Relaxed structures: I4/mcm Hf2Si(001) on Pm-3m MgAg(100)

1 cell of Hf2Si(001) on 4 of MgAg(100), with [010] along [010]; the film is strained by +0.5% and +0.5% in the plane and −0.1% along its normal. The learned potential PET-MAD placed the film on the substrate, for up to three pairs of terminations. DFT then relaxed up to 6 Å on each side of the interface, with the rest of the substrate held and the rest of the film rigid, and the same atoms of each slab alone.

The interface (16 Ag, 20 Hf, 16 Mg and 10 Si atoms), relaxed in r2SCAN+rVV10:
62
Lattice="6.5716 0 0 0 6.5716 0 0 0 38.4" pbc="T T F"
Mg -0.001 0 6.848
Mg 3.285 0 6.848
Mg -0.001 3.285 6.848
Mg 3.285 3.285 6.848
Ag 1.643 1.644 8.393
Ag 4.929 1.644 8.393
Ag 1.643 4.93 8.393
Ag 4.929 4.93 8.393
Mg 0 0 10.062
Mg 3.286 0 10.062
Mg 0 3.285 10.062
Mg 3.286 3.285 10.062
Ag 1.643 1.643 11.661
Ag 4.929 1.643 11.661
Ag 1.643 4.929 11.661
Ag 4.929 4.929 11.661
Mg 0 0 13.303
Mg 3.286 0 13.303
Mg 0 3.286 13.303
Mg 3.286 3.286 13.303
Ag 1.641 1.641 14.938
Ag 4.93 4.928 14.938
Ag 4.93 1.642 14.965
Ag 1.641 4.928 14.965
Mg 6.558 0.01 16.612
Mg 0.013 3.297 16.611
Mg 3.297 3.271 16.606
Mg 3.273 6.557 16.607
Ag 4.925 1.642 17.987
Ag 1.646 4.927 17.987
Ag 1.643 1.639 18.406
Ag 4.926 4.923 18.406
Hf 3.845 0.553 20.303
Hf 6.011 2.719 20.304
Hf 2.724 3.838 20.303
Hf 0.559 6.004 20.304
Si 1.642 1.635 21.513
Si 4.927 4.922 21.513
Hf 5.955 0.609 22.782
Hf 3.901 2.662 22.781
Hf 0.614 3.894 22.782
Hf 2.668 5.948 22.781
Si 1.641 1.635 24.1
Si 4.927 4.923 24.099
Hf 3.9 0.61 25.381
Hf 5.954 2.668 25.381
Hf 2.671 3.892 25.38
Hf 0.615 5.945 25.384
Si 1.641 1.637 26.668
Si 4.926 4.921 26.67
Hf 5.95 0.612 27.972
Hf 3.903 2.658 27.975
Hf 0.616 3.899 27.972
Hf 2.663 5.946 27.975
Si 1.639 1.638 29.241
Si 4.927 4.922 29.241
Hf 3.824 0.537 30.546
Hf 0.541 6.022 30.549
Hf 6.027 2.739 30.553
Hf 2.74 3.823 30.551
Si 1.642 1.638 31.683
Si 4.926 4.926 31.681

The strained slab of I4/mcm Hf2Si(001) alone (20 Hf and 10 Si atoms), relaxed in r2SCAN+rVV10:
30
Lattice="6.5716 0 0 0 6.5716 0 0 0 25.6" pbc="T T F"
Hf 3.881 0.584 7.118
Hf 5.971 2.675 7.116
Hf 2.684 3.868 7.117
Hf 0.593 5.959 7.118
Si 1.639 1.628 8.27
Si 4.925 4.914 8.271
Hf 5.957 0.597 9.587
Hf 3.893 2.66 9.588
Hf 0.608 3.883 9.588
Hf 2.671 5.946 9.587
Si 1.638 1.628 10.909
Si 4.925 4.915 10.908
Hf 3.898 0.602 12.185
Hf 5.951 2.661 12.185
Hf 2.669 3.884 12.184
Hf 0.612 5.938 12.188
Si 1.638 1.629 13.472
Si 4.923 4.914 13.474
Hf 5.948 0.605 14.776
Hf 3.9 2.651 14.779
Hf 0.614 3.892 14.776
Hf 2.66 5.939 14.779
Si 1.636 1.631 16.045
Si 4.925 4.915 16.045
Hf 3.822 0.529 17.35
Hf 6.025 2.732 17.357
Hf 2.737 3.816 17.355
Hf 0.538 6.015 17.353
Si 1.639 1.631 18.487
Si 4.924 4.919 18.485

The interface (16 Ag, 20 Hf, 16 Mg and 10 Si atoms), relaxed in r2SCAN+rVV10:
62
Lattice="6.5716 0 0 0 6.5716 0 0 0 38.4" pbc="T T F"
Mg -0.001 0 6.626
Mg 3.285 0 6.626
Mg -0.001 3.285 6.626
Mg 3.285 3.285 6.626
Ag 1.643 1.644 8.171
Ag 4.929 1.644 8.171
Ag 1.643 4.93 8.171
Ag 4.929 4.93 8.171
Mg 0 0 9.84
Mg 3.286 0 9.84
Mg 0 3.285 9.84
Mg 3.286 3.285 9.84
Ag 1.643 1.643 11.439
Ag 4.929 1.643 11.439
Ag 1.643 4.929 11.439
Ag 4.929 4.929 11.439
Mg 0 0 13.082
Mg 3.286 0 13.082
Mg 0 3.286 13.082
Mg 3.286 3.286 13.082
Ag 5.037 1.495 14.767
Ag 1.516 1.57 14.794
Ag 5.016 5.063 14.782
Ag 1.531 5.043 14.852
Mg 3.376 3.237 16.081
Mg 3.25 0.105 16.302
Mg 6.471 3.245 16.286
Mg 0.31 6.327 17.475
Ag 4.829 1.495 18.032
Ag 1.735 2.537 18.087
Ag 3.367 4.801 18.222
Ag 5.928 3.906 18.822
Si 2.584 0.471 19.183
Hf 0.326 1.552 20.444
Hf 1.503 4.839 20.44
Hf 4.833 6.052 20.448
Hf 3.643 2.745 20.457
Si 2.579 0.506 21.674
Si 5.859 3.795 21.695
Hf 1.552 2.762 22.949
Hf 4.836 1.535 22.96
Hf 3.605 4.828 22.954
Hf 0.325 6.053 22.963
Si 2.579 0.509 24.272
Si 5.865 3.796 24.263
Hf 0.32 1.542 25.544
Hf 3.609 2.765 25.543
Hf 1.552 4.819 25.547
Hf 4.838 6.055 25.544
Si 2.581 0.509 26.812
Si 5.865 3.796 26.849
Hf 4.843 1.539 28.142
Hf 1.549 2.774 28.139
Hf 3.609 4.819 28.144
Hf 0.317 6.05 28.14
Si 2.577 0.511 29.374
Si 5.867 3.796 29.454
Hf 0.397 1.571 30.629
Hf 3.641 2.69 30.629
Hf 1.519 4.901 30.631
Hf 4.757 6.022 30.628
Si 2.58 0.515 31.841

The strained slab of I4/mcm Hf2Si(001) alone (20 Hf and 10 Si atoms), relaxed in r2SCAN+rVV10:
30
Lattice="6.5716 0 0 0 6.5716 0 0 0 25.6" pbc="T T F"
Si 2.581 0.513 6.508
Hf 0.365 1.57 7.719
Hf 3.637 2.729 7.72
Hf 1.526 4.868 7.72
Hf 4.798 6.029 7.719
Si 2.581 0.513 8.94
Si 5.867 3.799 8.878
Hf 4.837 1.546 10.196
Hf 1.548 2.769 10.196
Hf 3.615 4.83 10.196
Hf 0.326 6.051 10.196
Si 2.58 0.512 11.534
Si 5.867 3.8 11.518
Hf 0.322 1.546 12.798
Hf 3.611 2.769 12.797
Hf 1.554 4.823 12.801
Hf 4.84 6.059 12.798
Si 2.583 0.513 14.066
Si 5.867 3.8 14.103
Hf 4.845 1.544 15.397
Hf 1.55 2.778 15.394
Hf 3.611 4.823 15.398
Hf 0.318 6.054 15.395
Si 2.579 0.515 16.628
Si 5.869 3.8 16.708
Hf 0.398 1.575 17.883
Hf 3.642 2.694 17.883
Hf 1.521 4.905 17.885
Hf 4.758 6.027 17.883
Si 2.581 0.519 19.095

The interface (16 Ag, 20 Hf, 16 Mg and 10 Si atoms), relaxed in r2SCAN+rVV10:
62
Lattice="6.5716 0 0 0 6.5716 0 0 0 38.4" pbc="T T F"
Ag 1.641 1.643 6.63
Ag 4.927 1.643 6.63
Ag 1.641 4.929 6.63
Ag 4.927 4.929 6.63
Mg 3.284 3.285 8.176
Mg 6.57 3.285 8.176
Mg 3.284 6.571 8.176
Mg 6.57 6.571 8.176
Ag 1.641 1.644 9.84
Ag 4.927 1.644 9.84
Ag 1.641 4.93 9.84
Ag 4.927 4.93 9.84
Mg 0 0 11.456
Mg 3.286 0 11.456
Mg 0 3.286 11.456
Mg 3.286 3.286 11.456
Ag 1.643 1.643 13.099
Ag 4.929 1.643 13.099
Ag 1.643 4.929 13.099
Ag 4.929 4.929 13.099
Mg 0.002 0 14.743
Mg 3.287 3.284 14.743
Mg 3.286 0.001 14.778
Mg 0 3.285 14.78
Ag 4.94 1.631 16.398
Ag 1.654 1.652 16.398
Ag 1.639 4.936 16.395
Ag 4.92 4.923 16.394
Mg 3.291 3.287 17.935
Mg 0.003 6.567 17.935
Mg 3.289 0 18.184
Mg 0.004 3.285 18.182
Hf 5.516 1.065 20.543
Hf 2.231 2.221 20.543
Hf 4.362 4.351 20.541
Hf 1.075 5.505 20.542
Si 3.296 0 21.735
Si 0.01 3.285 21.736
Hf 1.041 1.031 23.005
Hf 4.327 2.254 23.005
Hf 2.264 4.317 23.005
Hf 5.55 5.54 23.005
Si 3.296 0.001 24.32
Si 0.009 3.284 24.321
Hf 5.555 1.023 25.613
Hf 2.269 2.259 25.61
Hf 4.322 4.318 25.61
Hf 1.04 5.541 25.609
Si 3.294 -0.001 26.899
Si 0.009 3.286 26.897
Hf 1.032 1.024 28.205
Hf 4.319 2.262 28.201
Hf 2.271 4.308 28.204
Hf 5.556 5.549 28.201
Si 3.296 0 29.471
Si 0.007 3.288 29.47
Hf 5.481 1.101 30.779
Hf 2.193 2.187 30.775
Hf 4.396 4.389 30.782
Hf 1.109 5.473 30.78
Si 3.295 0.004 31.91
Si 0.011 3.288 31.912
